Relaxed structures: R-3m Sb(0001) on P63/mmc Ti3AlC2(0001)

7 cells of Sb(0001) on 13 of Ti3AlC2(0001), with [5-4-10] along [7-5-20]; the film is strained by −3.5% and −3.5% in the plane and +4.8% along its normal. The learned potential PET-MAD placed the film on the substrate, for up to three pairs of terminations. DFT then relaxed up to 6 Å on each side of the interface, with the rest of the substrate held and the rest of the film rigid, and the same atoms of each slab alone.

The strained slab of R-3m Sb(0001) alone (Sb56), relaxed in r2SCAN+rVV10:
56
Lattice="-3.0669 10.6242 0 -7.6674 -7.9681 0 0 0 26.88" pbc="T T F"
Sb -6.922 -4.47 6.67
Sb -9.33 -1.054 6.669
Sb -5.173 -0.676 6.669
Sb -1.007 -0.293 6.671
Sb -7.579 2.738 6.671
Sb -3.417 3.121 6.67
Sb -5.823 6.533 6.671
Sb -7.142 -2.066 8.245
Sb -2.977 -1.685 8.245
Sb -9.551 1.349 8.247
Sb -5.386 1.729 8.246
Sb -1.226 2.112 8.247
Sb -7.798 5.145 8.246
Sb -3.633 5.524 8.247
Sb -6.704 -6.874 10.686
Sb -4.951 -3.08 10.684
Sb -7.36 0.333 10.685
Sb -3.198 0.714 10.685
Sb -5.608 4.129 10.685
Sb -1.445 4.508 10.688
Sb -3.856 7.923 10.685
Sb -6.923 -4.47 12.254
Sb -9.333 -1.056 12.254
Sb -5.17 -0.676 12.254
Sb -1.008 -0.297 12.254
Sb -7.58 2.739 12.254
Sb -3.418 3.118 12.254
Sb -5.828 6.533 12.254
Sb -7.143 -2.067 14.621
Sb -2.981 -1.687 14.621
Sb -9.553 1.348 14.621
Sb -5.391 1.727 14.621
Sb -1.228 2.107 14.621
Sb -7.8 5.142 14.621
Sb -3.638 5.522 14.621
Sb -6.707 -6.874 16.194
Sb -4.954 -3.079 16.194
Sb -7.364 0.336 16.194
Sb -3.201 0.715 16.194
Sb -5.611 4.13 16.194
Sb -1.449 4.51 16.194
Sb -3.859 7.924 16.194
Sb -6.923 -4.464 18.634
Sb -9.333 -1.049 18.634
Sb -5.171 -0.67 18.634
Sb -1.008 -0.29 18.634
Sb -7.58 2.745 18.634
Sb -3.418 3.125 18.634
Sb -5.828 6.54 18.634
Sb -7.144 -2.062 20.211
Sb -2.982 -1.683 20.211
Sb -9.554 1.353 20.211
Sb -5.391 1.732 20.211
Sb -1.229 2.112 20.211
Sb -7.801 5.147 20.211
Sb -3.639 5.527 20.211

The interface (Al26C52Sb56Ti78), relaxed in r2SCAN+rVV10:
212
Lattice="-3.0669 10.6242 0 -7.6674 -7.9681 0 0 0 46.08" pbc="T T F"
Ti -7.669 -4.426 7.022
Ti -4.602 -4.426 7.022
Ti -9.202 -1.77 7.022
Ti -6.135 -1.77 7.022
Ti -3.068 -1.77 7.022
Ti -7.669 0.886 7.022
Ti -4.602 0.886 7.022
Ti -1.535 0.886 7.022
Ti -9.202 3.542 7.022
Ti -6.135 3.542 7.022
Ti -3.068 3.542 7.022
Ti -4.602 6.199 7.022
Ti -3.068 8.854 7.022
C -7.668 -6.197 8.061
C -6.134 -3.541 8.061
C -7.667 -0.885 8.061
C -4.601 -0.885 8.061
C -1.534 -0.885 8.061
C -9.201 1.771 8.061
C -6.134 1.771 8.061
C -3.067 1.771 8.061
C -7.668 4.427 8.061
C -4.601 4.427 8.061
C -1.534 4.427 8.061
C -6.134 7.083 8.061
C -3.067 7.083 8.061
Ti -6.136 -5.311 9.38
Ti -7.669 -2.655 9.38
Ti -4.602 -2.655 9.38
Ti -9.203 0.001 9.38
Ti -6.136 0.001 9.38
Ti -3.069 0.001 9.38
Ti -0.002 0.001 9.38
Ti -7.669 2.657 9.38
Ti -4.602 2.657 9.38
Ti -1.535 2.657 9.38
Ti -6.136 5.314 9.38
Ti -3.069 5.314 9.38
Ti -4.602 7.97 9.38
C -7.666 -4.426 10.657
C -4.599 -4.426 10.657
C -9.2 -1.77 10.657
C -6.133 -1.77 10.657
C -3.066 -1.77 10.657
C -7.666 0.886 10.657
C -4.599 0.886 10.657
C -1.532 0.886 10.657
C -9.2 3.542 10.657
C -6.133 3.542 10.657
C -3.066 3.542 10.657
C -4.599 6.198 10.657
C -3.066 8.854 10.657
Ti -7.667 -6.197 11.73
Ti -6.134 -3.541 11.73
Ti -7.667 -0.885 11.73
Ti -4.6 -0.885 11.73
Ti -1.534 -0.885 11.73
Ti -9.201 1.771 11.73
Ti -6.134 1.771 11.73
Ti -3.067 1.771 11.73
Ti -7.667 4.427 11.73
Ti -4.6 4.427 11.73
Ti -1.534 4.427 11.73
Ti -6.134 7.083 11.73
Ti -3.067 7.083 11.73
Al -6.134 -5.312 14.01
Al -7.667 -2.656 14.01
Al -4.6 -2.656 14.01
Al -9.201 0 14.01
Al -6.134 0 14.01
Al -3.067 0 14.01
Al 0 0 14.01
Al -7.667 2.656 14.01
Al -4.6 2.656 14.01
Al -1.534 2.656 14.01
Al -6.134 5.312 14.01
Al -3.067 5.312 14.01
Al -4.6 7.968 14.01
Ti -7.667 -6.197 16.291
Ti -6.134 -3.541 16.291
Ti -7.667 -0.885 16.291
Ti -4.6 -0.885 16.291
Ti -1.534 -0.885 16.291
Ti -9.201 1.771 16.291
Ti -6.134 1.771 16.291
Ti -3.067 1.771 16.291
Ti -7.667 4.427 16.291
Ti -4.6 4.427 16.291
Ti -1.534 4.427 16.291
Ti -6.134 7.083 16.291
Ti -3.067 7.083 16.291
C -7.667 -4.427 17.369
C -4.6 -4.427 17.369
C -9.201 -1.771 17.369
C -6.134 -1.771 17.369
C -3.067 -1.771 17.369
C -7.667 0.885 17.369
C -4.6 0.885 17.369
C -1.534 0.885 17.369
C -9.201 3.541 17.369
C -6.134 3.541 17.369
C -3.067 3.541 17.369
C -4.6 6.198 17.369
C -3.067 8.854 17.369
Ti -6.137 -5.314 18.657
Ti -7.665 -2.656 18.662
Ti -4.604 -2.653 18.659
Ti -9.197 0.002 18.658
Ti -6.135 0 18.666
Ti -3.069 0.003 18.662
Ti -0.001 0 18.657
Ti -7.67 2.653 18.661
Ti -4.601 2.652 18.658
Ti -1.532 2.654 18.659
Ti -6.138 5.31 18.651
Ti -3.066 5.31 18.652
Ti -4.6 7.971 18.651
C -7.668 -6.198 19.941
C -1.535 -0.882 19.942
C -6.138 1.766 19.949
C -3.069 1.769 19.95
C -7.673 4.423 19.941
C -4.602 4.422 19.931
C -1.531 4.424 19.944
C -6.14 7.084 19.934
C -3.065 7.084 19.93
C -6.138 -3.54 19.954
C -7.663 -0.885 19.952
C -4.605 -0.882 19.953
C -9.199 1.77 19.951
Ti -7.669 -4.439 21.037
Ti -4.602 -4.433 21.02
Ti -9.199 -1.768 21.014
Ti -6.129 -1.772 21.05
Ti -3.07 -1.771 21.015
Ti -7.671 0.88 21.048
Ti -4.603 0.888 21.046
Ti -1.528 0.888 21.038
Ti -9.212 3.541 21.035
Ti -6.135 3.534 21.015
Ti -3.067 3.541 21.022
Ti -4.601 6.195 20.993
Ti -3.07 8.852 21.022
Al -6.103 -5.312 23.223
Al -7.676 -2.731 23.221
Al -3.002 0.037 23.214
Al -7.737 2.706 23.224
Al -4.582 2.746 23.25
Al -1.556 2.677 23.218
Al -6.178 5.283 23.191
Al -3.038 5.294 23.179
Al -4.588 8.011 23.188
Al -3.081 10.601 23.218
Al -4.5 -2.733 23.259
Al -9.303 -0.03 23.255
Al -6.122 0.01 23.317
Sb -4.605 6.196 25.311
Sb -8.107 -1.302 25.534
Sb -3.985 -1.07 25.531
Sb -6.274 2.389 25.537
Sb -5.711 -4.782 25.887
Sb -10.47 2.034 25.876
Sb -2.196 2.75 25.884
Sb -2.391 5.271 27.236
Sb -4.881 8.569 27.242
Sb -6.524 4.755 27.292
Sb -5.991 -2.307 27.423
Sb -8.196 1.062 27.428
Sb -4.197 1.269 27.415
Sb -7.665 -6.195 27.461
Sb -7.898 -3.759 29.579
Sb -3.751 -3.419 29.615
Sb -6.127 -0.003 29.631
Sb -1.994 0.352 29.589
Sb -8.499 3.417 29.565
Sb -4.366 3.775 29.623
Sb -2.617 7.613 29.621
Sb -5.696 -4.804 31.229
Sb -8.106 -1.389 31.229
Sb -3.944 -1.009 31.229
Sb -10.516 2.026 31.229
Sb -6.353 2.406 31.229
Sb -2.191 2.785 31.229
Sb -4.601 6.2 31.229
Sb -7.669 -6.194 33.596
Sb -5.916 -2.4 33.596
Sb -8.326 1.015 33.596
Sb -4.164 1.394 33.596
Sb -6.573 4.809 33.596
Sb -2.411 5.189 33.596
Sb -4.821 8.604 33.596
Sb -7.889 -3.792 35.169
Sb -3.727 -3.412 35.169
Sb -6.137 0.003 35.169
Sb -1.975 0.382 35.169
Sb -8.547 3.418 35.169
Sb -4.384 3.797 35.169
Sb -2.632 7.591 35.169
Sb -5.696 -4.797 37.608
Sb -8.106 -1.382 37.608
Sb -3.944 -1.003 37.608
Sb -10.516 2.033 37.608
Sb -6.354 2.412 37.608
Sb -2.191 2.792 37.608
Sb -4.601 6.207 37.608
Sb -7.669 -6.19 39.185
Sb -5.917 -2.395 39.185
Sb -8.327 1.02 39.185
Sb -4.164 1.399 39.185
Sb -6.574 4.814 39.185
Sb -2.412 5.193 39.185
Sb -4.822 8.608 39.185
